Relaxed surfaces of PdRh3In4 (I4/mmm)

Miller indices refer to the conventional cell with roughly a = 6.2 Å, c = 6.9 Å. A slab's termination, or an adsorbate's site, needn't be the most stable one. Unless it was free, the lattice is the bulk crystal's, which may come from another functional.

A (101) slab (8 In, 2 Pd and 6 Rh atoms), relaxed in RPBE with the first 8 atoms held:
16
Lattice="5.6966 0 0 2.1856 5.2606 0 0 0 21.4049" pbc="T T F"
Rh 1.325 0.885 9.525
In 4.174 0.885 9.525
In 2.418 3.515 9.525
Rh 5.267 3.515 9.525
Rh 3.081 2.056 11.88
In 5.929 2.056 11.88
In 4.174 4.687 11.88
Pd 7.022 4.687 11.88
In 6.213 2.24 7.025
In 4.452 4.878 7.025
Pd 3.37 2.249 7.226
Rh 7.306 4.876 7.334
Rh 1.036 0.691 14.075
Rh 4.972 3.318 14.084
In 3.885 0.699 14.428
In 2.136 3.32 14.428

A (101) slab (8 In, 2 Pd and 6 Rh atoms), relaxed in RPBE with the first 8 atoms held:
16
Lattice="5.6966 0 0 2.1856 5.2606 0 0 0 21.4049" pbc="T T F"
In 6.213 2.24 5.775
In 4.452 4.878 5.775
Pd 3.37 2.249 5.976
Rh 7.306 4.876 6.084
Rh 1.325 0.885 8.275
In 4.174 0.885 8.275
In 2.418 3.515 8.275
Rh 5.267 3.515 8.275
Rh 3.269 2.182 10.547
In 6.119 2.181 10.583
In 4.362 4.814 10.583
Pd 7.204 4.808 10.649
Rh 1.276 0.852 12.784
Rh 5.21 3.477 12.784
In 4.115 0.86 13.153
In 2.373 3.47 13.153

A (101) slab (8 In, 2 Pd and 6 Rh atoms), relaxed in RPBE with the first 8 atoms held:
16
Lattice="5.6966 0 0 2.1856 5.2606 0 0 0 21.4049" pbc="T T F"
In 3.885 0.699 5.727
In 2.136 3.32 5.727
Rh 1.036 0.691 6.08
Rh 4.972 3.318 6.071
Rh 3.081 2.056 8.275
In 5.929 2.056 8.275
In 4.174 4.687 8.275
Pd 7.022 4.687 8.275
Rh 1.145 0.764 10.575
In 3.981 0.775 10.598
In 2.243 3.379 10.598
Rh 5.087 3.395 10.571
Rh 7.079 4.725 12.774
Pd 3.14 2.096 12.903
In 5.987 2.093 13.098
In 4.23 4.726 13.098

A (101) slab with H added as an adsorbate (1 H, 8 In, 2 Pd and 6 Rh atoms), relaxed in RPBE with the first 8 atoms held:
17
Lattice="5.6966 0 0 2.1856 5.2606 0 0 0 21.4049" pbc="T T F"
In 6.213 2.24 5.775
In 4.452 4.878 5.775
Pd 3.37 2.249 5.976
Rh 7.306 4.876 6.084
Rh 1.325 0.885 8.275
In 4.174 0.885 8.275
In 2.418 3.515 8.275
Rh 5.267 3.515 8.275
Rh 3.272 2.184 10.552
In 6.122 2.184 10.568
In 4.368 4.817 10.586
Pd 7.212 4.813 10.652
Rh 1.253 0.93 12.842
Rh 5.252 3.409 12.844
In 4.047 0.807 13.142
In 2.469 3.54 13.134
H 6.138 2.196 13.819

A (101) slab with H added as an adsorbate (1 H, 8 In, 2 Pd and 6 Rh atoms), relaxed in RPBE with the first 8 atoms held:
17
Lattice="5.6966 0 0 2.1856 5.2606 0 0 0 21.4049" pbc="T T F"
In 3.885 0.699 5.727
In 2.136 3.32 5.727
Rh 1.036 0.691 6.08
Rh 4.972 3.318 6.071
Rh 3.081 2.056 8.275
In 5.929 2.056 8.275
In 4.174 4.687 8.275
Pd 7.022 4.687 8.275
Rh 1.124 0.75 10.578
In 3.975 0.774 10.597
In 2.24 3.374 10.597
Rh 5.098 3.402 10.578
Pd 3.125 2.085 12.896
Rh 7.064 4.714 12.89
In 5.97 2.082 13.067
In 4.213 4.715 13.067
H 7.041 4.7 14.483

A (101) slab with H added as an adsorbate (1 H, 8 In, 2 Pd and 6 Rh atoms), relaxed in RPBE with the first 8 atoms held:
17
Lattice="5.6966 0 0 2.1856 5.2606 0 0 0 21.4049" pbc="T T F"
In 6.213 2.24 5.775
In 4.452 4.878 5.775
Pd 3.37 2.249 5.976
Rh 7.306 4.876 6.084
Rh 1.325 0.885 8.275
In 4.174 0.885 8.275
In 2.418 3.515 8.275
Rh 5.267 3.515 8.275
Rh 3.3 2.202 10.55
In 6.133 2.181 10.578
In 4.368 4.827 10.578
Pd 7.205 4.808 10.64
Rh 1.264 0.844 12.774
Rh 5.176 3.454 12.873
In 4.105 0.85 13.121
In 2.36 3.465 13.121
H 5.55 3.704 14.409
